Relaxed surfaces of Sr2H3I (P-3m1)

Miller indices refer to the conventional cell with roughly a = 4.2 Å, c = 7.7 Å. A slab's termination, or an adsorbate's site, needn't be the most stable one. Unless it was free, the lattice is the bulk crystal's, which may come from another functional.

A (10-11) slab (30 H, 10 I and 20 Sr atoms), relaxed in r2SCAN+rVV10:
60
Lattice="8.4253 0 0 2.1063 8.4369 0 0 0 31.8476" pbc="T T F"
H 8.427 0.073 8.227
H 4.359 7.005 8.378
H 8.28 7.011 8.394
I 4.196 3.393 9.139
I 8.459 3.498 9.219
Sr 2.115 6.246 9.203
Sr 6.313 6.072 9.384
Sr 1.972 0.691 9.463
Sr 6.46 0.7 9.465
H 6.322 8.402 10.126
H 2.11 8.357 10.58
H 4.313 6.911 11.031
H 8.331 6.924 11.056
H 6.316 5.31 11.647
H 2.115 5.398 11.554
I 2.112 1.861 12.639
I 6.316 1.867 12.636
Sr 4.199 4.572 12.56
Sr 8.442 4.583 12.559
Sr 6.321 7.568 12.656
Sr 2.103 7.547 12.765
H 4.225 6.786 13.67
H 8.412 6.789 13.68
H 2.107 5.28 14.25
H 6.318 5.286 14.308
H 4.208 3.765 14.893
H 8.43 3.764 14.874
I 4.213 0.275 15.892
Sr 2.095 3.007 15.881
Sr 6.331 3.011 15.875
I 8.424 0.274 15.955
Sr 4.224 5.979 15.966
Sr 8.413 5.975 15.973
H 2.111 5.221 16.954
H 6.314 5.222 16.973
H 8.426 3.7 17.54
H 4.212 3.706 17.597
H 2.094 2.2 18.178
H 6.332 2.197 18.168
Sr 4.216 1.439 19.083
Sr 8.423 1.418 19.192
I 4.207 7.125 19.209
I 8.428 7.118 19.212
Sr 2.12 4.414 19.288
Sr 6.302 4.403 19.289
H 8.428 3.676 20.201
H 4.204 3.588 20.294
H 2.006 2.074 20.816
H 6.414 2.062 20.791
H 4.209 0.629 21.267
H 8.422 0.584 21.721
Sr 4.347 8.294 22.385
Sr 8.284 8.286 22.383
Sr 8.431 2.914 22.463
Sr 4.204 2.74 22.645
I 6.285 5.488 22.628
I 2.123 5.593 22.709
H 1.96 1.981 23.47
H 6.464 1.975 23.454
H 4.211 0.476 23.621

A (0001) slab (12 H, 4 I and 8 Sr atoms), relaxed in r2SCAN+rVV10:
24
Lattice="4.2126 0 0 0 7.2965 0 0 0 30.6146" pbc="T T F"
I 0 7.119 7.796
Sr 2.106 1.09 10.041
H 0 2.488 10.21
Sr 0 4.944 10.213
H 2.106 6.033 10.529
H 0 0.015 11.513
H 2.106 3.639 11.493
H 2.106 1.201 12.557
H 0 4.879 12.649
Sr 0 2.415 12.783
Sr 2.106 6.094 12.946
I 0 0.044 15.332
I 2.106 3.604 15.283
Sr 0 4.85 17.669
Sr 2.106 1.233 17.832
H 2.106 6.065 17.965
H 0 2.447 18.058
H 0 0.01 19.122
H 2.106 3.633 19.101
H 0 4.912 20.085
H 2.106 1.16 20.405
Sr 2.106 6 20.402
Sr 0 2.558 20.574
I 2.106 3.826 22.818

A (11-22) slab (18 H, 6 I and 12 Sr atoms), relaxed in r2SCAN+rVV10:
36
Lattice="7.2965 0 0 0 8.6958 0 0 0 25.9351" pbc="T T F"
H 6.255 4.911 7.764
Sr 1.263 4.436 7.974
I 7.227 1.376 8.142
H 3.61 5.436 8.55
H 1.05 6.543 8.913
Sr 6.007 6.864 9.108
Sr 4.943 3.47 9.54
H 2.47 3.576 9.75
I 3.624 0.334 10.091
H 0.026 4.533 10.164
H 4.928 5.603 10.809
Sr 2.475 5.848 10.861
Sr 1.2 2.365 11.38
H 6.091 2.656 11.508
H 3.695 3.619 12.075
I 0 7.932 12.051
H 1.233 4.553 12.562
Sr 6.105 4.772 12.786
Sr 4.839 1.396 13.149
H 2.415 1.614 13.373
H 7.249 2.549 13.86
I 3.649 6.932 13.884
H 4.853 3.511 14.427
Sr 2.449 3.803 14.555
Sr 1.173 0.319 15.074
H 6.017 0.564 15.126
H 3.623 1.634 15.771
I 0.025 5.834 15.844
H 1.179 2.591 16.185
Sr 6.001 2.697 16.395
Sr 4.937 7.999 16.828
H 2.598 8.32 17.022
H 0.038 0.731 17.385
I 3.718 4.791 17.793
Sr 2.385 1.731 17.961
H 4.69 1.257 18.171

A (10-12) slab (30 H, 10 I and 20 Sr atoms), relaxed in r2SCAN+rVV10 with the first 24 atoms held:
60
Lattice="8.4253 0 0 0 10.5409 0 0 0 28.5646" pbc="T T F"
Sr 2.106 5.633 12.155
Sr 6.319 5.633 12.155
H 0 4.601 12.85
H 4.213 4.601 12.85
H 2.106 2.965 12.966
H 6.319 2.965 12.966
I 0 8.235 12.966
I 4.213 8.235 12.966
H 0 1.329 13.082
H 4.213 1.329 13.082
Sr 2.106 0.297 13.777
Sr 6.319 0.297 13.777
Sr 0 3.108 14.788
Sr 4.213 3.108 14.788
H 2.106 2.075 15.483
H 6.319 2.075 15.483
H 0 0.439 15.599
H 4.213 0.439 15.599
I 2.106 5.71 15.599
I 6.319 5.71 15.599
H 2.106 9.345 15.715
H 6.319 9.345 15.715
Sr 0 8.312 16.41
Sr 4.213 8.312 16.41
I 8.403 2.95 7.578
H 4.179 6.198 7.879
H 0.236 6.614 7.912
H 6.34 7.975 8.185
Sr 6.524 5.532 8.415
Sr 2.062 5.284 8.578
Sr 4.365 8.076 9.572
Sr 8.316 8.267 9.58
H 2.095 7.275 9.949
I 2.156 0.246 10.2
I 6.273 0.309 10.293
H 2.154 3.819 10.448
H 6.253 3.939 10.358
H 0.087 5.529 10.353
H 6.375 7.088 10.359
H 4.08 5.648 10.481
Sr 8.413 2.812 11.06
Sr 4.219 2.8 11.209
Sr 2.112 0.604 17.357
Sr 6.308 0.592 17.504
H 1.974 8.297 18.082
H 0.049 10.126 18.117
H 4.268 6.857 18.206
H 6.407 8.416 18.213
H 4.147 10.007 18.206
I 4.168 3.096 18.268
I 0.051 3.158 18.368
H 8.415 6.671 18.616
Sr 6.211 5.678 18.984
Sr 2.259 5.869 18.994
Sr 8.381 8.661 19.987
Sr 4.42 8.413 20.149
H 4.235 5.97 20.379
H 6.556 7.331 20.653
H 2.074 7.747 20.686
I 6.297 0.455 20.986

A (01-11) slab (30 H, 10 I and 20 Sr atoms), relaxed in r2SCAN+rVV10:
60
Lattice="8.4253 0 0 -2.1063 8.4369 0 0 0 31.8476" pbc="T T F"
H 0.004 1.683 6.867
Sr 6.511 1.846 8.239
Sr 1.916 1.884 8.247
H 4.211 1.494 8.557
H -0.083 8.141 9.206
H 4.291 8.117 9.209
I 6.31 4.919 9.257
I 2.113 4.975 9.277
H -0.002 1.847 9.622
Sr 2.102 8.254 10.391
Sr 6.319 8.057 10.512
H 2.383 1.721 10.818
H 6.038 1.695 10.825
Sr 0.007 3.398 11.467
Sr 4.209 3.392 11.474
H 0.002 1.122 12.472
H 4.207 1.09 12.557
H 2.096 3.619 12.721
H 6.332 3.62 12.706
I 0.028 6.595 12.661
I 4.183 6.588 12.658
Sr 2.12 1.415 13.769
Sr 6.304 1.413 13.76
H -0.001 3.137 14.281
H 4.216 3.171 14.258
Sr 2.11 4.914 14.799
Sr 6.315 4.914 14.775
H 2.115 2.69 15.85
H 6.311 2.692 15.842
I 2.108 8.162 15.942
I 6.317 8.162 15.906
H -0.009 5.198 15.998
H 4.221 5.196 16.006
Sr -0.003 2.973 17.049
Sr 4.216 2.974 17.073
H 6.315 4.717 17.59
H 2.108 4.751 17.567
Sr -0.014 6.473 18.079
Sr 4.228 6.475 18.088
H 0.01 4.268 19.126
H 4.2 4.267 19.141
I 2.078 1.293 19.187
I 6.349 1.3 19.19
H 6.324 6.798 19.291
H 2.104 6.766 19.375
Sr 2.099 4.489 20.38
Sr 6.322 4.496 20.373
H -0.277 6.167 21.029
H 4.494 6.193 21.023
Sr 2.107 8.267 21.336
Sr 6.324 8.071 21.456
H 2.108 6.041 22.226
I -0.007 2.913 22.571
I 4.222 2.969 22.591
H 0.083 8.184 22.642
H 4.135 8.207 22.639
H 6.32 6.394 23.29
Sr 0.191 6.004 23.601
Sr 4.02 6.042 23.609
H 2.102 6.204 24.981

A (12-34) slab (30 H, 10 I and 20 Sr atoms), relaxed in r2SCAN+rVV10:
60
Lattice="10.5409 0 0 5.0507 9.9355 0 0 0 26.3045" pbc="T T F"
H 0.847 0.773 7.525
Sr 5.343 7.085 7.872
H 11.371 4.846 8.033
I 7.722 4.896 7.953
H 4.131 5.15 8.248
Sr 10.499 2.81 8.603
Sr 2.722 0.464 9.007
H 14.086 7.98 9.026
I 10.22 8.223 9.13
H 6.598 8.356 9.342
H 2.39 2.98 9.397
Sr 12.779 5.884 9.553
Sr 5.235 3.709 9.941
H 0.791 1.25 10.3
I 7.775 1.422 10.269
H 5.261 6.423 10.294
H 4.237 1.554 10.471
Sr 4.819 9.082 10.882
Sr 7.756 6.808 11.009
H 3.423 4.596 11.33
H 7.613 9.601 11.412
I 10.298 4.573 11.5
H 6.691 4.674 11.586
Sr 2.403 2.402 11.917
Sr 5.203 0.028 12.097
H 5.967 7.715 12.512
H 5.038 2.856 12.594
I 12.812 7.723 12.564
H 9.183 7.838 12.717
Sr 4.932 5.56 13.071
Sr 7.695 3.204 13.234
H 3.444 0.925 13.587
I 10.356 1.04 13.74
H 7.589 5.908 13.71
H 6.66 1.048 13.792
Sr 7.424 8.736 14.208
Sr 10.224 6.362 14.387
H 5.935 4.09 14.719
I 2.329 4.191 14.804
H 10.065 9.098 14.893
H 9.203 4.168 14.974
Sr 4.871 1.956 15.295
Sr 12.858 9.617 15.423
H 8.389 7.21 15.834
H 7.366 2.341 16.011
I 4.851 7.341 16.035
H 11.836 7.513 16.004
Sr 7.392 5.054 16.363
Sr 10.389 2.879 16.751
H 10.237 5.784 16.907
H 6.029 0.408 16.963
I 2.407 0.54 17.174
H 9.081 0.783 17.278
Sr 9.905 8.299 17.297
Sr 12.669 5.954 17.702
H 8.496 3.613 18.057
H 11.796 3.917 18.272
Sr 7.283 1.679 18.432
I 4.905 3.867 18.351
H 11.78 7.991 18.779

A (12-33) slab (27 H, 9 I and 18 Sr atoms), relaxed in r2SCAN+rVV10 with the first 21 atoms held:
54
Lattice="8.6958 0 0 1.0204 11.0988 0 0 0 26.7983" pbc="T T F"
Sr 4.255 9.202 11.334
H 2.041 0.612 11.582
Sr 0.847 3.12 11.83
H 4.024 6.825 11.864
I 7.409 8.113 12.188
Sr 4.255 2.007 12.546
H 2.099 9.401 12.511
H 3.061 4.515 12.793
Sr 1.868 7.024 13.041
H 5.044 10.729 13.075
I 7.409 0.918 13.399
H 2.099 2.205 13.723
Sr 5.275 5.911 13.757
H 4.082 8.419 14.005
H 5.044 3.534 14.287
Sr 2.888 10.927 14.253
I 8.429 4.821 14.611
H 3.119 6.109 14.934
Sr 6.295 9.814 14.968
H 4.082 1.224 15.216
Sr 2.888 3.732 15.464
H 2.676 11.013 7.146
Sr 2.474 8.713 7.827
H 1.927 6.372 8.137
I 5.416 7.378 8.48
H 8.992 8.723 8.798
Sr 2.142 1.388 9.006
H 1.18 3.998 9.383
Sr 8.633 6.361 9.449
H 2.843 10.138 9.628
I 5.229 0.313 9.735
Sr 3.233 5.327 10.082
H 8.798 1.457 10.157
H 2.068 7.74 10.45
H 3.059 2.954 10.694
Sr 9.407 10.287 10.665
I 6.371 4.217 11.004
H 1.061 5.525 11.404
H 6.044 7.379 15.503
I 9.479 8.782 15.947
Sr 6.429 2.623 16.108
H 4.063 9.977 16.078
H 4.929 5.033 16.555
Sr 3.881 7.64 16.62
H 6.031 0.378 16.735
I 0.941 1.58 17.276
Sr 7.34 6.633 17.293
H 5.891 9.057 17.462
Sr 3.924 0.279 17.632
H 4.476 2.596 17.702
H 6.925 4.297 18.076
I 1.773 5.67 18.559
H 5.337 6.733 18.612
Sr 4.763 4.554 18.906

A (11-20) slab (15 H, 5 I and 10 Sr atoms), relaxed in r2SCAN+rVV10:
30
Lattice="7.2965 0 0 0 7.6073 0 0 0 23.8253" pbc="T T F"
I 0 3.804 7.485
H 4.655 1.034 7.595
H 2.642 6.573 7.595
Sr 2.289 1.295 7.844
Sr 5.008 6.313 7.844
H 0 0 7.997
Sr 6.089 1.413 9.748
I 3.648 3.804 9.744
Sr 1.207 6.194 9.748
H 3.648 0 9.796
H 1.221 1.108 9.882
H 6.075 6.499 9.882
H 0 0 11.913
H 4.869 1.121 11.913
Sr 2.432 1.343 11.913
I 0 3.804 11.913
Sr 4.864 6.264 11.913
H 2.427 6.486 11.913
H 1.221 1.108 13.943
H 6.075 6.499 13.943
H 3.648 0 14.029
Sr 6.089 1.413 14.077
I 3.648 3.804 14.081
Sr 1.207 6.194 14.077
H 0 0 15.829
Sr 2.289 1.295 15.981
Sr 5.008 6.313 15.981
H 4.655 1.034 16.23
H 2.642 6.573 16.23
I 0 3.804 16.341

A (10-10) slab (24 H, 8 I and 16 Sr atoms), relaxed in r2SCAN+rVV10:
48
Lattice="7.6073 0 0 0 8.4253 0 0 0 29.993" pbc="T T F"
I 3.49 0 7.617
H 0.574 4.213 8.045
H 6.613 2.037 8.964
Sr 1.38 2.172 9.018
Sr 1.38 6.253 9.018
H 6.613 6.389 8.964
H 0.87 0 9.971
Sr 6.051 0 10.08
Sr 6.392 4.213 10.064
H 1.242 4.213 10.323
I 3.813 2.172 11.334
I 3.813 6.253 11.334
H 0.103 2.105 11.384
H 0.103 6.321 11.384
Sr 1.314 0 12.499
H 6.455 0 12.517
H 6.533 4.213 12.544
Sr 1.397 4.213 12.666
H 1.104 2.081 13.808
Sr 6.248 2.109 13.768
H 1.104 6.344 13.808
Sr 6.248 6.317 13.768
I 3.772 0 14.937
H 7.558 0 14.969
H 0.05 4.213 15.024
I 3.835 4.213 15.056
Sr 1.359 2.104 16.225
H 6.504 2.132 16.185
Sr 1.359 6.321 16.225
H 6.504 6.293 16.185
Sr 6.21 0 17.327
H 1.074 0 17.449
H 1.153 4.213 17.476
Sr 6.293 4.213 17.494
H 7.505 2.108 18.609
H 7.505 6.317 18.609
I 3.795 2.041 18.659
I 3.795 6.384 18.659
H 6.366 0 19.67
Sr 1.215 0 19.929
Sr 1.557 4.213 19.913
H 6.737 4.213 20.022
Sr 6.227 2.04 20.975
H 0.995 2.176 21.029
H 0.995 6.249 21.029
Sr 6.227 6.385 20.975
H 7.034 0 21.948
I 4.118 4.213 22.376

A (22-41) slab (60 H, 20 I and 40 Sr atoms), relaxed in r2SCAN+rVV10:
120
Lattice="14.593 0 0 3.6482 15.3597 0 0 0 25.8321" pbc="T T F"
I 14.377 3.758 7.513
H 9.829 6.49 7.98
H 2.58 6.606 7.955
Sr 12.229 6.189 8.178
Sr 4.9 6.361 8.224
H 11.9 8.554 8.248
H 4.594 8.669 8.229
H 7.241 7.471 8.487
H 14.56 7.519 8.488
Sr 9.55 8.787 8.549
Sr 2.226 8.867 8.524
I 7.297 11.323 8.545
I 14.588 11.369 8.51
H 9.965 14.027 8.993
H 17.294 14.164 9.013
Sr 12.332 13.777 9.223
H 8.326 0.758 9.319
Sr 5.047 13.791 9.265
H 1.117 0.745 9.465
Sr 13.351 1.14 9.481
I 3.767 3.483 9.493
H 14.595 15.068 9.533
Sr 5.967 0.913 9.616
H 7.34 15.007 9.599
I 10.844 3.522 9.718
Sr 15.758 5.819 9.954
Sr 8.518 5.914 10.191
H 6.079 6.112 10.2
H 13.339 6.171 10.215
H 3.705 7.289 10.242
H 10.854 7.257 10.304
Sr 13.376 8.652 10.417
H 15.804 8.311 10.512
Sr 6.062 8.683 10.46
H 8.48 8.363 10.568
I 3.64 11.042 10.764
I 10.946 11.015 10.75
Sr 15.868 13.474 11.043
Sr 8.517 13.364 11.129
H 6.109 13.637 11.311
H 13.414 13.678 11.273
H 10.945 14.726 11.32
H 3.727 14.724 11.424
H 12.238 0.576 11.534
Sr 9.78 0.819 11.495
H 4.891 0.503 11.612
Sr 2.463 0.792 11.563
I 7.282 3.176 11.822
I 14.606 3.197 11.872
H 2.408 5.838 12.14
Sr 4.847 5.594 12.188
Sr 12.148 5.626 12.183
H 9.728 5.884 12.295
H 7.295 6.859 12.383
H 14.568 6.964 12.387
H 4.879 8.052 12.534
H 12.15 8.083 12.524
Sr 2.428 8.283 12.554
Sr 9.732 8.324 12.616
I 14.611 10.744 12.877
I 7.279 10.707 12.955
Sr 12.158 13.127 13.216
Sr 4.868 13.168 13.278
H 9.74 13.368 13.309
H 17.011 13.399 13.298
H 7.322 14.487 13.445
H 14.594 14.592 13.45
H 8.514 0.207 13.537
Sr 6.094 0.465 13.649
Sr 13.395 0.498 13.644
H 1.24 0.253 13.692
I 3.635 2.895 13.96
I 10.96 2.915 14.01
H 13.35 5.588 14.22
Sr 8.461 5.273 14.337
Sr 15.779 5.299 14.269
H 6.003 5.515 14.298
H 3.569 6.727 14.408
H 10.945 6.725 14.512
H 15.78 7.814 14.521
H 8.476 7.773 14.559
Sr 13.373 8.087 14.703
Sr 6.021 7.977 14.789
I 3.656 10.409 15.068
I 10.943 10.436 15.082
H 6.086 13.14 15.32
H 13.41 13.088 15.264
Sr 8.513 12.799 15.415
Sr 15.827 12.768 15.372
H 11.036 14.194 15.528
Sr 9.723 0.178 15.641
H 3.591 14.162 15.59
H 8.55 15.28 15.617
H 15.81 15.339 15.632
Sr 2.483 0.272 15.878
I 7.397 2.57 16.114
Sr 12.274 5.179 16.216
H 14.55 6.444 16.234
I 14.474 2.608 16.34
H 7.295 6.383 16.3
Sr 4.891 4.951 16.351
H 2.531 5.346 16.367
H 9.915 5.333 16.513
Sr 2.249 7.66 16.567
Sr 9.557 7.674 16.609
H 4.595 7.287 16.819
H 11.924 7.424 16.839
I 7.302 10.082 17.322
I 14.592 10.128 17.287
Sr 5.07 12.584 17.309
Sr 12.34 12.664 17.283
H 7.329 13.932 17.344
H 14.648 13.979 17.345
H 17.295 12.782 17.603
H 9.99 12.897 17.584
Sr 16.989 15.09 17.608
Sr 9.661 15.262 17.655
H 4.717 14.845 17.877
H 12.061 14.961 17.852
I 3.864 2.333 18.319
